Relaxed structures from a DFT study of these cases:
- a layer of atomic O on the Al/Ni-terminated NiAl(110) surface; 10.0 O atoms/nm²
- subsurface interstitial O under the Al/Ni-terminated NiAl(110) surface
- inward diffusion of O at the Al/Ni-terminated NiAl(110) surface
- outward diffusion of O at the Al/Ni-terminated NiAl(110) surface
- the transition state for diffusion of O into the Al/Ni-terminated NiAl(110) surface

They can include metastable forms, forms that only their symmetry keeps from distorting, and reference structures, such as a clean host or a free molecule. Many lattices were held, and may come from another functional. Learned potentials proposed many of the starting structures, and made any amorphous part.

A slab (36 Al, 36 Ni and 7 O atoms), relaxed in rev-vdW-DF2 with the first 24 atoms held:
79
Lattice="8.6358 0 0 -2.8786 8.1419 0 0 0 23.7" pbc="T T F"
Ni 0 0 5.5
Al 6.237 0.678 5.5
Ni 3.838 1.357 5.5
Al 1.439 2.035 5.5
Ni -0.96 2.714 5.5
Al 5.277 3.392 5.5
Ni 2.879 4.071 5.5
Al 0.48 4.75 5.5
Ni -1.919 5.428 5.5
Al 4.318 6.106 5.5
Ni 1.919 6.785 5.5
Al -0.48 7.463 5.5
Al 4.318 0 7.535
Ni 1.919 0.678 7.535
Al -0.48 1.357 7.535
Ni 5.757 2.035 7.535
Al 3.358 2.714 7.535
Ni 0.959 3.392 7.535
Al -1.439 4.071 7.535
Ni 4.798 4.75 7.535
Al 2.399 5.428 7.535
Ni 0 6.106 7.535
Al -2.399 6.785 7.535
Ni 3.838 7.463 7.535
Al 1.442 2.04 9.549
Al 0.484 4.745 9.548
Al -0.48 7.465 9.548
Ni 8.632 0.007 9.563
Al 6.236 0.68 9.568
Ni 3.843 1.36 9.563
Ni 7.675 2.707 9.568
Al 5.283 3.389 9.57
Ni 2.894 4.071 9.573
Ni 6.712 5.424 9.566
Al 4.32 6.11 9.565
Ni 1.919 6.789 9.571
Ni 1.928 0.69 11.54
Ni 0.016 6.109 11.536
Al 4.321 0.004 11.63
Al 8.156 1.352 11.638
Ni 5.769 2.027 11.608
Al 3.377 2.711 11.629
Ni 0.995 3.401 11.556
Al -1.433 4.064 11.619
Ni 4.816 4.758 11.593
Al 2.409 5.438 11.626
Al -2.401 6.796 11.616
Ni 3.832 7.471 11.593
Al 1.417 2.046 13.546
Al 0.48 4.722 13.541
Al -0.49 7.468 13.535
Al 6.22 0.661 13.64
Al 5.272 3.384 13.619
Ni 6.7 5.428 13.637
Al 4.305 6.12 13.607
Ni 3.845 1.359 13.716
Ni 7.639 2.702 13.739
Ni 2.91 4.085 13.705
Ni 1.92 6.788 13.729
Ni 5.706 8.106 13.734
Ni -0.049 6.019 15.345
Ni 1.844 0.721 15.353
Ni 5.667 1.997 15.512
Ni 0.863 3.352 15.463
Ni 4.7 4.751 15.457
Ni 3.774 7.417 15.528
Al 8.154 1.337 16.01
Al 3.279 2.688 15.958
Al 7.169 4.082 15.97
Al 2.296 5.395 15.964
Al -2.191 6.863 16.525
Al 1.093 8.001 16.635
O 7.117 2.527 16.814
O 2.228 3.836 16.83
O 6.032 5.182 16.805
O 4.243 1.555 16.926
O 2.386 6.873 16.937
O 5.154 7.961 16.911
O -0.545 7.392 16.962

A slab (36 Al, 36 Ni and 7 O atoms), relaxed in rev-vdW-DF2 with the first 24 atoms held:
79
Lattice="8.6358 0 0 -2.8786 8.1419 0 0 0 23.7" pbc="T T F"
Ni 0 0 5.5
Al 6.237 0.678 5.5
Ni 3.838 1.357 5.5
Al 1.439 2.035 5.5
Ni -0.96 2.714 5.5
Al 5.277 3.392 5.5
Ni 2.879 4.071 5.5
Al 0.48 4.75 5.5
Ni -1.919 5.428 5.5
Al 4.318 6.106 5.5
Ni 1.919 6.785 5.5
Al -0.48 7.463 5.5
Al 4.318 0 7.535
Ni 1.919 0.678 7.535
Al -0.48 1.357 7.535
Ni 5.757 2.035 7.535
Al 3.358 2.714 7.535
Ni 0.959 3.392 7.535
Al -1.439 4.071 7.535
Ni 4.798 4.75 7.535
Al 2.399 5.428 7.535
Ni 0 6.106 7.535
Al -2.399 6.785 7.535
Ni 3.838 7.463 7.535
Al 6.235 0.677 9.548
Al 5.271 3.398 9.549
Al 4.315 6.099 9.549
Ni 3.836 1.355 9.571
Al 1.435 2.031 9.565
Ni -0.957 2.719 9.564
Ni 2.862 4.07 9.575
Al 0.473 4.752 9.571
Ni -1.919 5.434 9.568
Ni 1.914 6.78 9.562
Al -0.48 7.462 9.569
Ni 5.759 8.133 9.562
Ni 5.737 2.036 11.536
Ni 3.827 7.446 11.534
Ni 1.923 0.671 11.595
Al 8.157 1.344 11.612
Al 3.347 2.705 11.627
Ni 0.939 3.383 11.594
Al 7.187 4.077 11.619
Ni 4.76 4.741 11.567
Al 2.379 5.43 11.631
Ni -0.015 6.113 11.609
Al 6.234 6.79 11.638
Al 1.434 8.136 11.627
Al 6.247 0.671 13.517
Al 1.451 2.023 13.609
Ni -0.944 2.717 13.63
Al 5.278 3.414 13.554
Al 0.485 4.757 13.62
Al 4.337 6.103 13.555
Al -0.463 7.48 13.642
Ni 0.053 0.037 13.735
Ni 3.835 1.355 13.723
Ni 2.85 4.058 13.707
Ni -1.887 5.437 13.732
Ni 1.911 6.784 13.722
Ni 5.823 2.088 15.343
Ni 3.907 7.452 15.352
Ni 1.989 0.727 15.531
Ni 1.06 3.391 15.459
Ni 4.896 4.796 15.467
Ni 0.093 6.143 15.515
Al 3.475 2.745 15.955
Al -1.408 4.052 15.955
Al 2.482 5.464 15.959
Al -2.395 6.814 16
Al 7.953 1.274 16.562
Al 4.67 0.135 16.664
O -0.276 2.96 16.809
O 3.527 4.304 16.823
O -1.372 5.607 16.8
O 0.616 0.178 16.922
O 3.38 1.273 16.937
O 1.511 6.581 16.94
O 6.307 0.745 16.995

A slab (36 Al, 36 Ni and 7 O atoms), relaxed in rev-vdW-DF2 with the first 24 atoms held:
79
Lattice="8.6358 0 0 -2.8786 8.1419 0 0 0 23.7" pbc="T T F"
Ni 0 0 5.5
Al 6.237 0.678 5.5
Ni 3.838 1.357 5.5
Al 1.439 2.035 5.5
Ni -0.96 2.714 5.5
Al 5.277 3.392 5.5
Ni 2.879 4.071 5.5
Al 0.48 4.75 5.5
Ni -1.919 5.428 5.5
Al 4.318 6.106 5.5
Ni 1.919 6.785 5.5
Al -0.48 7.463 5.5
Al 4.318 0 7.535
Ni 1.919 0.678 7.535
Al -0.48 1.357 7.535
Ni 5.757 2.035 7.535
Al 3.358 2.714 7.535
Ni 0.959 3.392 7.535
Al -1.439 4.071 7.535
Ni 4.798 4.75 7.535
Al 2.399 5.428 7.535
Ni 0 6.106 7.535
Al -2.399 6.785 7.535
Ni 3.838 7.463 7.535
Al 6.231 0.694 9.55
Al 5.283 3.377 9.55
Al 4.318 6.106 9.546
Ni -0.002 0.009 9.559
Ni 3.824 1.352 9.571
Al 1.439 2.035 9.572
Ni -0.946 2.719 9.571
Ni 2.881 4.061 9.559
Al 0.482 4.753 9.569
Ni 6.719 5.418 9.567
Ni 1.917 6.795 9.567
Al -0.483 7.459 9.569
Ni 4.819 4.728 11.518
Ni 3.818 7.485 11.517
Ni 1.908 0.669 11.598
Al -0.479 1.361 11.627
Ni 5.758 2.036 11.599
Al 3.358 2.71 11.627
Ni 0.972 3.402 11.598
Al -1.43 4.073 11.641
Al 2.394 5.429 11.607
Ni 0.001 6.107 11.606
Al -2.393 6.784 11.606
Al 1.432 8.14 11.641
Al 4.319 6.106 13.459
Al 6.229 0.674 13.591
Al 1.441 2.035 13.613
Al 5.289 3.396 13.592
Al 0.473 4.752 13.632
Al -0.47 7.461 13.632
Ni 3.826 1.362 13.743
Ni -0.943 2.709 13.744
Ni 2.874 4.078 13.657
Ni -1.89 5.464 13.726
Ni 1.893 6.75 13.725
Ni -2.871 8.135 13.657
Ni 4.759 4.82 15.335
Ni 3.882 7.392 15.334
Ni 1.933 0.678 15.488
Ni 5.76 2.035 15.505
Ni 0.95 3.393 15.489
Ni 0.003 6.106 15.541
Al 8.149 1.307 15.923
Al 3.371 2.763 15.924
Al 7.146 4.09 15.947
Al 1.495 8.121 15.945
Al 2.674 5.531 16.664
Al 5.97 6.682 16.663
O 4.252 1.518 16.828
O 7.268 2.552 16.828
O 0.591 0.239 16.877
O 2.294 3.832 16.876
O -1.381 5.547 16.95
O 1.387 6.665 16.949
O 4.322 6.107 17.055

A slab (36 Al, 36 Ni and 7 O atoms), relaxed in rev-vdW-DF2 with the first 24 atoms held:
79
Lattice="8.6358 0 0 -2.8786 8.1419 0 0 0 23.7" pbc="T T F"
Ni 0 0 5.5
Al 6.237 0.678 5.5
Ni 3.838 1.357 5.5
Al 1.439 2.035 5.5
Ni -0.96 2.714 5.5
Al 5.277 3.392 5.5
Ni 2.879 4.071 5.5
Al 0.48 4.75 5.5
Ni -1.919 5.428 5.5
Al 4.318 6.106 5.5
Ni 1.919 6.785 5.5
Al -0.48 7.463 5.5
Al 4.318 0 7.535
Ni 1.919 0.678 7.535
Al -0.48 1.357 7.535
Ni 5.757 2.035 7.535
Al 3.358 2.714 7.535
Ni 0.959 3.392 7.535
Al -1.439 4.071 7.535
Ni 4.798 4.75 7.535
Al 2.399 5.428 7.535
Ni 0 6.106 7.535
Al -2.399 6.785 7.535
Ni 3.838 7.463 7.535
Al 6.237 0.678 9.547
Al 5.281 3.382 9.544
Al 4.313 6.117 9.544
Ni 0.006 0.007 9.572
Ni 3.832 1.349 9.572
Al 1.44 2.037 9.566
Ni -0.951 2.712 9.57
Ni 2.876 4.07 9.572
Al 0.479 4.749 9.567
Ni -1.917 5.429 9.572
Ni 1.91 6.787 9.57
Al -0.481 7.462 9.566
Ni 4.797 4.749 11.502
Al 4.316 0.001 11.645
Ni 1.918 0.678 11.591
Al -0.48 1.356 11.644
Ni 5.766 2.013 11.555
Al 3.35 2.706 11.628
Ni 0.959 3.388 11.599
Al -1.426 4.072 11.628
Al 2.384 5.428 11.628
Ni 0 6.111 11.599
Al -2.392 6.793 11.628
Ni 3.828 7.486 11.555
Al 5.267 3.43 13.464
Al 4.327 6.07 13.464
Al 6.236 0.678 13.641
Al 1.44 2.023 13.626
Al 0.479 4.749 13.636
Al -0.482 7.476 13.626
Ni 0.011 0.025 13.732
Ni 3.826 1.331 13.731
Ni -0.93 2.701 13.723
Ni 2.828 4.048 13.716
Ni -1.869 5.45 13.716
Ni 1.888 6.798 13.724
Ni 5.637 2.371 15.395
Ni 4.796 4.749 15.393
Ni 3.956 7.128 15.395
Ni 1.918 0.678 15.503
Ni 0.931 3.361 15.499
Ni 0.027 6.137 15.499
Al 3.425 2.776 16.136
Al 7.099 4.096 16.122
Al 2.493 5.403 16.124
Al 6.167 6.723 16.137
Al 4.566 0.093 16.249
Al 7.905 1.264 16.249
O 6.235 0.678 16.539
O 0.514 0.188 16.847
O 3.322 1.17 16.847
O -0.476 2.89 16.84
O 1.432 6.609 16.842
O 2.264 3.846 16.907
O -1.307 5.653 16.907

A slab (36 Al, 36 Ni and 7 O atoms), relaxed in rev-vdW-DF2 with the first 24 atoms held:
79
Lattice="8.6358 0 0 -2.8786 8.1419 0 0 0 23.7" pbc="T T F"
Ni 0 0 5.5
Al 6.237 0.678 5.5
Ni 3.838 1.357 5.5
Al 1.439 2.035 5.5
Ni -0.96 2.714 5.5
Al 5.277 3.392 5.5
Ni 2.879 4.071 5.5
Al 0.48 4.75 5.5
Ni -1.919 5.428 5.5
Al 4.318 6.106 5.5
Ni 1.919 6.785 5.5
Al -0.48 7.463 5.5
Al 4.318 0 7.535
Ni 1.919 0.678 7.535
Al -0.48 1.357 7.535
Ni 5.757 2.035 7.535
Al 3.358 2.714 7.535
Ni 0.959 3.392 7.535
Al -1.439 4.071 7.535
Ni 4.798 4.75 7.535
Al 2.399 5.428 7.535
Ni 0 6.106 7.535
Al -2.399 6.785 7.535
Ni 3.838 7.463 7.535
Al 6.241 0.671 9.538
Al 5.268 3.414 9.543
Al 4.32 6.094 9.546
Ni 3.839 1.366 9.567
Al 1.436 2.035 9.577
Ni -0.961 2.719 9.564
Ni 2.862 4.068 9.585
Al 0.478 4.744 9.575
Ni -1.909 5.44 9.578
Ni 1.914 6.771 9.558
Al -0.477 7.468 9.567
Ni -2.867 8.134 9.567
Ni 5.741 2.049 11.483
Ni 3.839 7.43 11.514
Ni 1.92 0.667 11.608
Al -0.468 1.345 11.619
Al 3.334 2.709 11.639
Ni 0.949 3.388 11.63
Al -1.442 4.082 11.623
Ni 4.77 4.76 11.59
Al 2.388 5.428 11.644
Ni -0.003 6.111 11.591
Al 1.433 8.129 11.601
Al 6.231 6.789 11.655
Al 6.232 0.712 13.423
Al 5.285 3.356 13.5
Ni -0.932 2.734 13.643
Al 0.466 4.759 13.641
Al 4.326 6.132 13.631
Al -0.485 7.448 13.648
Ni 3.794 1.299 13.665
Al 1.427 2.018 13.667
Ni 6.707 5.443 13.739
Ni 1.902 6.771 13.701
Ni 2.848 4.107 13.758
Ni -2.845 8.125 13.762
Ni 5.784 2.014 15.349
Ni 3.699 7.771 15.349
Ni 4.833 4.335 15.516
Ni 0.053 6.123 15.531
Ni 1.88 0.626 15.551
Ni 1.152 3.48 15.56
Al 3.376 2.553 15.835
Al 2.563 5.523 15.934
Al 7.22 3.993 15.963
Al 5.967 6.683 16.151
O 4.27 6.056 16.415
Al 7.89 1.302 16.691
O -1.442 5.574 16.759
O 0.485 0.104 16.928
Al 4.615 0.109 16.857
O -0.254 2.968 16.866
O 3.265 1.195 16.988
O 1.505 6.527 16.969
O 6.226 0.818 17.15

A slab (36 Al, 36 Ni and 7 O atoms), relaxed in rev-vdW-DF2 with the first 24 atoms held:
79
Lattice="8.6358 0 0 -2.8786 8.1419 0 0 0 23.7" pbc="T T F"
Ni 0 0 5.5
Al 6.237 0.678 5.5
Ni 3.838 1.357 5.5
Al 1.439 2.035 5.5
Ni -0.96 2.714 5.5
Al 5.277 3.392 5.5
Ni 2.879 4.071 5.5
Al 0.48 4.75 5.5
Ni -1.919 5.428 5.5
Al 4.318 6.106 5.5
Ni 1.919 6.785 5.5
Al -0.48 7.463 5.5
Al 4.318 0 7.535
Ni 1.919 0.678 7.535
Al -0.48 1.357 7.535
Ni 5.757 2.035 7.535
Al 3.358 2.714 7.535
Ni 0.959 3.392 7.535
Al -1.439 4.071 7.535
Ni 4.798 4.75 7.535
Al 2.399 5.428 7.535
Ni 0 6.106 7.535
Al -2.399 6.785 7.535
Ni 3.838 7.463 7.535
Al 6.238 0.676 9.549
Al 5.272 3.379 9.528
Ni 6.713 5.429 9.541
Al 4.306 6.112 9.545
Ni 3.827 1.343 9.582
Al 1.435 2.029 9.592
Ni -0.956 2.718 9.555
Ni 2.851 4.06 9.586
Al 0.478 4.753 9.579
Ni 1.913 6.789 9.581
Al -0.479 7.463 9.585
Ni -2.872 8.14 9.552
Ni 5.761 2.042 11.532
Ni 4.75 4.702 11.484
Al 4.329 0.003 11.649
Al -0.472 1.368 11.598
Al 3.346 2.691 11.624
Al -1.444 4.121 11.595
Al 2.383 5.437 11.637
Ni 0.017 6.115 11.635
Al -2.375 6.742 11.589
Ni 3.839 7.477 11.563
Ni 1.932 0.662 11.675
Ni 0.942 3.404 11.654
Ni -0.981 2.854 13.546
Al 5.281 3.451 13.48
Al 4.364 6.024 13.465
Ni 5.715 8.016 13.497
Al 6.245 0.706 13.605
Ni 3.859 1.36 13.734
Al 1.483 2.068 13.657
Ni 2.886 4.062 13.73
Al 0.537 4.789 13.707
Al -0.418 7.492 13.718
Ni -1.797 5.486 13.834
Ni 1.976 6.842 13.761
O 0.418 1.226 14.899
Ni 5.916 2.417 15.382
Ni 4.218 7.185 15.385
Ni 4.968 4.794 15.494
Ni 0.204 6.212 15.607
Ni 1.319 3.541 15.658
Ni 2.15 0.834 15.788
Al 3.629 2.836 15.925
Al 2.672 5.465 15.94
Al -1.273 4.134 16.165
Al 4.881 0.128 16.264
O 6.559 0.785 16.506
Al -2.351 6.685 16.528
Al -0.379 1.317 16.574
O 3.69 1.292 16.86
O -0.104 3.015 16.91
O 1.736 6.643 16.896
O -1.059 5.64 17.06
O 0.71 0.129 17.243

A slab (36 Al, 36 Ni and 7 O atoms), relaxed in rev-vdW-DF2 with the first 24 atoms held:
79
Lattice="8.6358 0 0 -2.8786 8.1419 0 0 0 23.7" pbc="T T F"
Ni 0 0 5.5
Al 6.237 0.678 5.5
Ni 3.838 1.357 5.5
Al 1.439 2.035 5.5
Ni -0.96 2.714 5.5
Al 5.277 3.392 5.5
Ni 2.879 4.071 5.5
Al 0.48 4.75 5.5
Ni -1.919 5.428 5.5
Al 4.318 6.106 5.5
Ni 1.919 6.785 5.5
Al -0.48 7.463 5.5
Al 4.318 0 7.535
Ni 1.919 0.678 7.535
Al -0.48 1.357 7.535
Ni 5.757 2.035 7.535
Al 3.358 2.714 7.535
Ni 0.959 3.392 7.535
Al -1.439 4.071 7.535
Ni 4.798 4.75 7.535
Al 2.399 5.428 7.535
Ni 0 6.106 7.535
Al -2.399 6.785 7.535
Ni 3.838 7.463 7.535
Al 5.282 3.393 9.549
Al 4.308 6.118 9.532
Al 6.242 0.674 9.554
Ni 3.858 1.344 9.575
Al 1.447 2.017 9.558
Ni -0.952 2.704 9.574
Ni 2.868 4.066 9.557
Al 0.47 4.757 9.569
Ni -1.916 5.448 9.575
Ni 1.904 6.801 9.581
Al -0.478 7.467 9.579
Ni -2.87 8.14 9.578
Ni 4.772 4.801 11.513
Ni 1.926 0.665 11.634
Ni 5.757 2.007 11.55
Al 3.347 2.721 11.58
Ni 0.945 3.342 11.554
Al -1.442 4.078 11.601
Al 2.374 5.399 11.585
Ni -0.024 6.14 11.638
Ni 3.805 7.443 11.559
Al 4.308 0.003 11.692
Al 8.139 1.314 11.654
Al -2.402 6.808 11.654
Al 5.279 3.495 13.432
Al 0.451 4.643 13.536
Ni 3.807 1.526 13.643
Al 1.378 2.024 13.603
Ni 7.638 2.651 13.649
Al 4.33 6.104 13.557
Ni 1.958 6.622 13.616
Al 6.191 0.639 13.665
Ni 2.838 4.041 13.665
Ni -1.884 5.515 13.693
Al -0.399 7.527 13.777
Ni 5.743 8.11 13.818
Ni 5.652 2.426 15.353
Ni 4.801 4.728 15.441
Ni 1.067 3.398 15.547
Ni 0.21 5.78 15.469
O 0.403 7.708 15.488
Ni 1.964 1.034 15.604
Ni 3.891 7.169 15.59
Al 2.474 5.277 15.963
Al 6.219 6.744 16.076
Al 8.005 1.337 16.19
Al 3.449 2.828 16.165
Al 7.136 4.074 16.188
O 6.27 0.837 16.374
Al 4.578 0.129 16.675
O 0.552 0.2 16.818
O -1.229 5.686 16.848
O -0.36 2.927 16.892
O 2.447 6.69 17.025
O 3.634 1.48 17.279

A slab (36 Al, 36 Ni and 7 O atoms), relaxed in rev-vdW-DF2 with the first 24 atoms held:
79
Lattice="8.6358 0 0 -2.8786 8.1419 0 0 0 23.7" pbc="T T F"
Ni 0 0 5.5
Al 6.237 0.678 5.5
Ni 3.838 1.357 5.5
Al 1.439 2.035 5.5
Ni -0.96 2.714 5.5
Al 5.277 3.392 5.5
Ni 2.879 4.071 5.5
Al 0.48 4.75 5.5
Ni -1.919 5.428 5.5
Al 4.318 6.106 5.5
Ni 1.919 6.785 5.5
Al -0.48 7.463 5.5
Al 4.318 0 7.535
Ni 1.919 0.678 7.535
Al -0.48 1.357 7.535
Ni 5.757 2.035 7.535
Al 3.358 2.714 7.535
Ni 0.959 3.392 7.535
Al -1.439 4.071 7.535
Ni 4.798 4.75 7.535
Al 2.399 5.428 7.535
Ni 0 6.106 7.535
Al -2.399 6.785 7.535
Ni 3.838 7.463 7.535
Al 6.244 0.673 9.537
Al 5.283 3.392 9.53
Al 4.319 6.117 9.548
Ni 0.013 0.004 9.569
Ni 3.847 1.309 9.586
Al 1.436 2.041 9.556
Ni -0.953 2.717 9.571
Ni 2.867 4.111 9.576
Al 0.48 4.756 9.573
Ni -1.913 5.431 9.577
Ni 1.917 6.79 9.583
Al -0.475 7.452 9.558
Ni 1.872 0.641 11.536
Ni 5.83 2.041 11.492
Al 3.349 2.708 11.476
Ni 4.853 4.755 11.51
Ni 3.849 7.499 11.532
Ni 0.916 3.384 11.589
Al 2.393 5.45 11.648
Ni 0.004 6.125 11.598
Al 4.326 0.01 11.707
Al -0.456 1.354 11.664
Al -1.436 4.076 11.651
Al -2.394 6.79 11.652
O 3.382 2.642 13.318
Al 5.162 3.347 13.524
Al 4.363 6.115 13.504
Al 6.284 0.662 13.643
Al 1.569 2.051 13.689
Ni -0.95 2.691 13.717
Al 0.38 4.747 13.667
Al -0.561 7.428 13.664
Ni 0.035 0.096 13.825
Ni 6.688 5.378 13.783
Ni 1.866 6.759 13.784
Ni 2.679 4.424 13.883
Ni 3.975 0.899 14.151
Ni 3.916 7.158 15.442
Ni 5.655 2.31 15.476
Ni 4.717 4.692 15.518
Ni 1.907 0.68 15.63
Ni 1.049 3.405 15.594
Ni 0.018 6.147 15.578
Al 7.14 4.069 16.097
Al 2.419 5.387 16.083
Al 3.348 2.734 16.15
Al 6.117 6.723 16.197
Al 7.897 1.233 16.401
Al 4.538 0.121 16.536
O 6.226 0.7 16.746
O -0.385 2.9 16.849
O -1.367 5.613 16.931
O 0.502 0.153 16.984
O 1.455 6.568 16.984
O 3.283 1.234 17.104

A slab (36 Al, 36 Ni and 7 O atoms), relaxed in rev-vdW-DF2 with the first 24 atoms held:
79
Lattice="8.6358 0 0 -2.8786 8.1419 0 0 0 23.7" pbc="T T F"
Ni 0 0 5.5
Al 6.237 0.678 5.5
Ni 3.838 1.357 5.5
Al 1.439 2.035 5.5
Ni -0.96 2.714 5.5
Al 5.277 3.392 5.5
Ni 2.879 4.071 5.5
Al 0.48 4.75 5.5
Ni -1.919 5.428 5.5
Al 4.318 6.106 5.5
Ni 1.919 6.785 5.5
Al -0.48 7.463 5.5
Al 4.318 0 7.535
Ni 1.919 0.678 7.535
Al -0.48 1.357 7.535
Ni 5.757 2.035 7.535
Al 3.358 2.714 7.535
Ni 0.959 3.392 7.535
Al -1.439 4.071 7.535
Ni 4.798 4.75 7.535
Al 2.399 5.428 7.535
Ni 0 6.106 7.535
Al -2.399 6.785 7.535
Ni 3.838 7.463 7.535
Ni 0.033 0.021 9.543
Al 6.236 0.702 9.528
Ni 3.826 1.364 9.566
Al 1.435 2.048 9.562
Ni -0.951 2.71 9.59
Al 5.279 3.376 9.559
Ni 2.875 4.061 9.578
Al 0.471 4.751 9.593
Ni 6.701 5.402 9.551
Al 4.314 6.107 9.559
Ni 1.901 6.786 9.581
Al -0.478 7.456 9.563
Ni 3.511 7.469 11.432
Ni 1.951 0.72 11.539
Ni 5.784 2.017 11.593
Al 3.362 2.712 11.642
Ni 0.945 3.355 11.632
Ni 4.811 4.695 11.555
Al 2.368 5.389 11.637
Al -2.298 6.713 11.556
Al 4.23 0.053 11.681
Al 8.149 1.292 11.69
Al -1.42 4.061 11.658
Ni 0.006 6.135 11.662
O 5.125 7.667 12.562
Al 5.269 3.446 13.536
Al 4.345 6.145 13.504
Al 1.472 2.056 13.656
Ni -0.943 2.698 13.691
Ni 2.849 4.078 13.709
Al 0.5 4.766 13.666
Ni 1.915 6.831 13.726
Al -0.508 7.522 13.713
Al 6.167 0.738 13.758
Ni 3.81 1.371 13.807
Ni -1.828 5.375 13.798
Ni 0.093 0.251 14.275
Ni 5.733 2.435 15.493
Ni 4.813 4.831 15.495
Ni 3.998 7.218 15.482
Ni 1.127 3.446 15.565
Ni 0.097 6.185 15.551
Ni 1.968 0.787 15.693
Al 2.469 5.428 15.911
Al 3.44 2.841 15.952
Al -1.41 4.158 16.137
Al 6.205 6.828 16.372
Al 4.662 0.21 16.471
Al 8.033 1.3 16.498
O 6.315 0.834 16.754
O -0.27 2.996 16.856
O 1.59 6.653 16.876
O 3.412 1.352 16.957
O -1.232 5.696 16.975
O 0.62 0.243 17.196

A slab (36 Al, 36 Ni and 7 O atoms), relaxed in rev-vdW-DF2 with the first 24 atoms held:
79
Lattice="8.6358 0 0 -2.8786 8.1419 0 0 0 23.7" pbc="T T F"
Ni 0 0 5.5
Al 6.237 0.678 5.5
Ni 3.838 1.357 5.5
Al 1.439 2.035 5.5
Ni -0.96 2.714 5.5
Al 5.277 3.392 5.5
Ni 2.879 4.071 5.5
Al 0.48 4.75 5.5
Ni -1.919 5.428 5.5
Al 4.318 6.106 5.5
Ni 1.919 6.785 5.5
Al -0.48 7.463 5.5
Al 4.318 0 7.535
Ni 1.919 0.678 7.535
Al -0.48 1.357 7.535
Ni 5.757 2.035 7.535
Al 3.358 2.714 7.535
Ni 0.959 3.392 7.535
Al -1.439 4.071 7.535
Ni 4.798 4.75 7.535
Al 2.399 5.428 7.535
Ni 0 6.106 7.535
Al -2.399 6.785 7.535
Ni 3.838 7.463 7.535
Al 5.282 3.375 9.539
Ni 6.69 5.419 9.514
Al 4.311 6.122 9.549
Al -0.485 7.477 9.55
Ni 0.016 0.01 9.565
Al 6.253 0.682 9.577
Ni 3.844 1.358 9.58
Al 1.443 2.035 9.591
Ni -0.942 2.715 9.571
Ni 2.881 4.058 9.577
Al 0.483 4.74 9.562
Ni 1.919 6.798 9.585
Ni 4.71 4.701 11.477
Ni 0.276 6.234 11.461
Ni 1.921 0.667 11.641
Ni 5.753 2.051 11.59
Al 3.33 2.687 11.649
Al 7.191 4.039 11.607
Al 6.211 6.815 11.604
Ni 3.87 7.468 11.617
Al 4.372 0.061 11.683
Al -0.476 1.352 11.666
Ni 0.937 3.376 11.656
Al 2.43 5.407 11.66
O -1.273 5.667 12.516
Al 5.245 3.45 13.527
Al 4.346 6.036 13.541
Al 6.248 0.673 13.714
Al 1.442 2.015 13.664
Ni -0.931 2.683 13.702
Ni 2.823 4.045 13.742
Al 0.447 4.769 13.698
Al -0.481 7.437 13.713
Ni 0.021 0.06 13.76
Ni 3.846 1.335 13.771
Ni 1.893 6.794 13.768
Ni 6.656 5.367 14.342
Ni 5.731 2.42 15.462
Ni 4.032 7.133 15.466
Ni 1.954 0.688 15.571
Ni 1.096 3.421 15.57
Ni 4.739 4.719 15.62
Ni 0.062 6.118 15.656
Al 3.403 2.749 15.959
Al 2.467 5.393 15.975
Al 8.006 1.279 16.236
Al 4.651 0.117 16.361
Al 7.159 4.107 16.418
Al 6.2 6.653 16.456
O 6.322 0.737 16.596
O 0.561 0.19 16.935
O 3.388 1.23 16.892
O -0.265 2.9 16.866
O 1.568 6.601 16.924
O -1.207 5.649 17.235

A slab (36 Al, 36 Ni and 7 O atoms), relaxed in rev-vdW-DF2 with the first 24 atoms held:
79
Lattice="8.6358 0 0 -2.8786 8.1419 0 0 0 23.7" pbc="T T F"
Ni 0 0 5.5
Al 6.237 0.678 5.5
Ni 3.838 1.357 5.5
Al 1.439 2.035 5.5
Ni -0.96 2.714 5.5
Al 5.277 3.392 5.5
Ni 2.879 4.071 5.5
Al 0.48 4.75 5.5
Ni -1.919 5.428 5.5
Al 4.318 6.106 5.5
Ni 1.919 6.785 5.5
Al -0.48 7.463 5.5
Al 4.318 0 7.535
Ni 1.919 0.678 7.535
Al -0.48 1.357 7.535
Ni 5.757 2.035 7.535
Al 3.358 2.714 7.535
Ni 0.959 3.392 7.535
Al -1.439 4.071 7.535
Ni 4.798 4.75 7.535
Al 2.399 5.428 7.535
Ni 0 6.106 7.535
Al -2.399 6.785 7.535
Ni 3.838 7.463 7.535
Ni 1.913 6.779 9.545
Al 6.236 0.676 9.563
Ni 3.839 1.355 9.55
Al 1.436 2.032 9.561
Ni 7.672 2.711 9.581
Al 5.278 3.386 9.561
Ni 2.871 4.073 9.561
Al 0.471 4.747 9.561
Ni -1.922 5.434 9.578
Al 4.314 6.114 9.562
Al -0.486 7.463 9.558
Ni 5.753 8.134 9.584
Ni 1.919 0.66 11.587
Al -0.466 1.352 11.628
Ni 5.748 2.003 11.602
Al 3.339 2.714 11.592
Ni 0.928 3.384 11.58
Al 7.191 4.081 11.635
Ni 4.785 4.751 11.551
Al 2.389 5.419 11.596
Ni -0.004 6.121 11.576
Ni 3.824 7.479 11.61
Al 1.439 8.138 11.592
Al -2.394 6.786 11.659
Al 5.281 3.441 13.531
Al 4.367 6.079 13.544
Al 6.379 0.719 13.624
Ni 3.746 1.433 13.625
Al 1.426 2.041 13.595
Al 0.486 4.74 13.602
Ni 1.903 6.673 13.625
Al -0.485 7.463 13.63
Ni -0.938 2.728 13.702
Ni 2.854 4.059 13.673
Ni 0.049 0.037 13.804
Ni -1.851 5.43 13.79
O 5.042 0.257 14.742
Ni 1.978 0.748 15.499
Ni 5.796 2.439 15.516
Ni 1.13 3.432 15.508
Ni 4.828 4.757 15.516
Ni 0.11 6.114 15.502
Ni 4.104 7.158 15.532
Al 3.425 2.808 15.898
Al 2.503 5.377 15.895
Al -1.371 4.115 16.144
Al -2.327 6.781 16.169
Al 8.05 1.305 16.447
Al 4.754 0.163 16.565
O 3.445 1.298 16.834
O 1.596 6.593 16.828
O 0.689 0.22 16.947
O 6.409 0.779 16.851
O -0.2 2.974 16.858
O -1.222 5.665 16.957
